Relaxed structures: Pnma GeSe(100) on P63/mmc BaNiO3(10-10)

3 cells of GeSe(100) on 2 of BaNiO3(10-10), with [001] along [0001]; the film is strained by +4.2% and −1.1% in the plane and −0.9% along its normal. The learned potential PET-MAD placed the film on the substrate, for up to three pairs of terminations. DFT then relaxed up to 6 Å on each side of the interface, with the rest of the substrate held and the rest of the film rigid, and the same atoms of each slab alone.

The interface (20 Ba, 30 Ge, 20 Ni, 60 O and 30 Se atoms), relaxed in r2SCAN+rVV10:
160
Lattice="4.7635 0 0 0 11.2311 0 0 0 64" pbc="T T F"
O 3.574 0.001 7.128
Ba 3.57 2.812 7.136
O 3.574 5.616 7.128
Ba 3.57 8.428 7.136
O 1.194 1.274 7.857
O 1.194 4.341 7.859
O 1.194 6.89 7.857
O 1.194 9.957 7.859
Ni 0.009 0.002 8.539
Ni 2.378 0.001 8.54
Ni 0.009 5.617 8.539
Ni 2.378 5.617 8.54
O 3.577 1.259 9.271
O 3.576 4.358 9.27
O 3.577 6.875 9.271
O 3.576 9.973 9.27
O 1.195 0.002 10.007
O 1.195 5.618 10.007
Ba 1.188 2.808 10.248
Ba 1.188 8.423 10.248
Ba 3.573 0 11.844
Ba 3.573 5.616 11.844
O 3.573 2.808 12.023
O 3.573 8.423 12.023
O 1.191 1.559 12.744
O 1.191 4.057 12.744
O 1.191 7.175 12.744
O 1.191 9.672 12.744
Ni 0 2.808 13.465
Ni 2.382 2.808 13.465
Ni 0 8.423 13.465
Ni 2.382 8.423 13.465
O 3.573 1.559 14.186
O 3.573 4.057 14.186
O 3.573 7.175 14.186
O 3.573 9.672 14.186
O 1.191 2.808 14.907
O 1.191 8.423 14.907
Ba 1.191 0 15.086
Ba 1.191 5.616 15.086
Ba 3.573 2.808 16.707
Ba 3.573 8.423 16.707
O 3.573 0 16.886
O 3.573 5.616 16.886
O 1.191 1.249 17.607
O 1.191 4.367 17.607
O 1.191 6.864 17.607
O 1.191 9.982 17.607
Ni 0 0 18.328
Ni 2.382 0 18.328
Ni 0 5.616 18.328
Ni 2.382 5.616 18.328
O 3.573 1.249 19.049
O 3.573 4.367 19.049
O 3.573 6.864 19.049
O 3.573 9.982 19.049
O 1.191 0 19.77
O 1.191 5.616 19.77
Ba 1.191 2.808 19.949
Ba 1.191 8.423 19.949
Ba 3.573 0 21.57
Ba 3.573 5.616 21.57
O 3.573 2.808 21.749
O 3.573 8.423 21.749
O 1.191 1.559 22.47
O 1.191 4.057 22.47
O 1.191 7.175 22.47
O 1.191 9.672 22.47
Ni 0 2.808 23.191
Ni 2.382 2.808 23.191
Ni 0 8.423 23.191
Ni 2.382 8.423 23.191
O 3.573 1.559 23.912
O 3.573 4.057 23.912
O 3.573 7.175 23.912
O 3.573 9.672 23.912
O 1.191 2.808 24.633
O 1.191 8.423 24.633
Ba 1.209 -0.001 24.838
Ba 1.203 5.616 24.849
Ba 3.606 2.809 26.419
Ba 3.589 8.422 26.421
O 3.701 0 26.631
O 3.564 5.617 26.663
O 1.32 1.246 27.351
O 1.181 4.372 27.38
O 1.18 6.862 27.383
O 1.319 9.985 27.355
Ni 0.122 0.001 28.09
Ni 2.516 0 28.092
Ni 2.378 5.617 28.123
Ni 4.749 5.616 28.125
O 3.702 1.263 28.789
O 3.562 4.359 28.827
O 3.562 6.875 28.826
O 3.701 9.97 28.787
O 1.322 0.001 29.492
Ba 1.256 2.79 29.493
O 1.183 5.616 29.529
Ba 1.197 8.441 29.506
Ge 3.13 5.441 32.098
Ge 3.133 1.64 32.319
Ge 3.137 9.2 32.367
Se 0.098 11.037 32.536
Se 0.049 3.547 32.577
Se 0.066 7.311 32.566
Se 2.481 5.429 34.66
Se 2.47 1.673 34.771
Se 2.465 9.178 34.797
Ge 0.791 3.583 35.047
Ge 0.78 7.264 35.042
Ge 0.734 11.049 35.029
Ge 4.331 1.689 37.709
Ge 4.331 5.432 37.709
Ge 4.331 9.176 37.709
Se 2.626 3.554 38.009
Se 2.626 7.297 38.009
Se 2.626 11.041 38.009
Se 0.247 1.68 40.187
Se 0.247 5.424 40.187
Se 0.247 9.168 40.187
Ge 1.95 3.558 40.488
Ge 1.95 7.301 40.488
Ge 1.95 11.045 40.488
Ge 3.135 1.671 43.11
Ge 3.135 5.415 43.11
Ge 3.135 9.158 43.11
Se 0.075 3.55 43.413
Se 0.075 7.294 43.413
Se 0.075 11.038 43.413
Se 2.452 1.675 45.588
Se 2.452 5.419 45.588
Se 2.452 9.163 45.588
Ge 0.75 3.54 45.89
Ge 0.75 7.284 45.89
Ge 0.75 11.027 45.89
Ge 4.331 1.689 48.519
Ge 4.331 5.432 48.519
Ge 4.331 9.176 48.519
Se 2.626 3.554 48.819
Se 2.626 7.297 48.819
Se 2.626 11.041 48.819
Se 0.247 1.68 50.997
Se 0.247 5.424 50.997
Se 0.247 9.168 50.997
Ge 1.95 3.558 51.298
Ge 1.95 7.301 51.298
Ge 1.95 11.045 51.298
Ge 3.136 1.688 54.041
Ge 3.136 5.432 54.041
Ge 3.136 9.176 54.041
Se 0.087 3.559 54.293
Se 0.087 7.303 54.293
Se 0.087 11.047 54.293
Se 2.455 1.686 56.498
Se 2.455 5.43 56.498
Se 2.455 9.174 56.498
Ge 0.738 3.557 56.748
Ge 0.738 7.301 56.748
Ge 0.738 11.045 56.748

The strained slab of Pnma GeSe(100) alone (30 Ge and 30 Se atoms), relaxed in r2SCAN+rVV10:
60
Lattice="4.7635 0 0 0 11.2311 0 0 0 38.4" pbc="T T F"
Ge 3.148 1.681 6.979
Ge 3.148 5.425 6.979
Ge 3.148 9.169 6.979
Se 0.101 3.553 7.21
Se 0.101 7.297 7.21
Se 0.101 11.04 7.209
Se 2.496 1.681 9.431
Se 2.496 5.425 9.432
Se 2.496 9.169 9.431
Ge 0.775 3.552 9.678
Ge 0.775 7.297 9.678
Ge 0.775 11.04 9.678
Ge 4.358 1.685 12.407
Ge 4.358 5.429 12.407
Ge 4.358 9.172 12.407
Se 2.653 3.55 12.707
Se 2.653 7.294 12.707
Se 2.653 11.037 12.707
Se 0.274 1.676 14.885
Se 0.274 5.42 14.885
Se 0.274 9.164 14.885
Ge 1.977 3.554 15.186
Ge 1.977 7.298 15.186
Ge 1.977 11.041 15.186
Ge 3.162 1.667 17.808
Ge 3.162 5.411 17.808
Ge 3.162 9.155 17.808
Se 0.102 3.547 18.111
Se 0.102 7.29 18.111
Se 0.102 11.034 18.111
Se 2.479 1.672 20.286
Se 2.479 5.415 20.286
Se 2.479 9.159 20.286
Ge 0.777 3.536 20.588
Ge 0.777 7.28 20.588
Ge 0.777 11.024 20.588
Ge 4.358 1.685 23.217
Ge 4.358 5.429 23.217
Ge 4.358 9.172 23.217
Se 2.653 3.55 23.517
Se 2.653 7.294 23.517
Se 2.653 11.037 23.517
Se 0.274 1.676 25.695
Se 0.274 5.42 25.695
Se 0.274 9.164 25.695
Ge 1.977 3.554 25.996
Ge 1.977 7.298 25.996
Ge 1.977 11.041 25.996
Ge 3.163 1.684 28.739
Ge 3.163 5.428 28.739
Ge 3.163 9.172 28.739
Se 0.114 3.555 28.991
Se 0.114 7.299 28.991
Se 0.114 11.043 28.991
Se 2.483 1.682 31.196
Se 2.483 5.426 31.196
Se 2.483 9.17 31.196
Ge 0.765 3.554 31.446
Ge 0.765 7.297 31.446
Ge 0.765 11.041 31.446
